Relaxed crystal structures

Pd2Si (Pnma), relaxed in r2SCAN:
{"group": "Pnma", "cell": {"a": 6.297, "b": 3.71, "c": 7.297}, "sites": [["Pd", "4c", 0.0294, 0.25, 0.6581], ["Pd", "4c", 0.1397, 0.25, 0.0708], ["Si", "4c", 0.7515, 0.25, 0.1232]]}
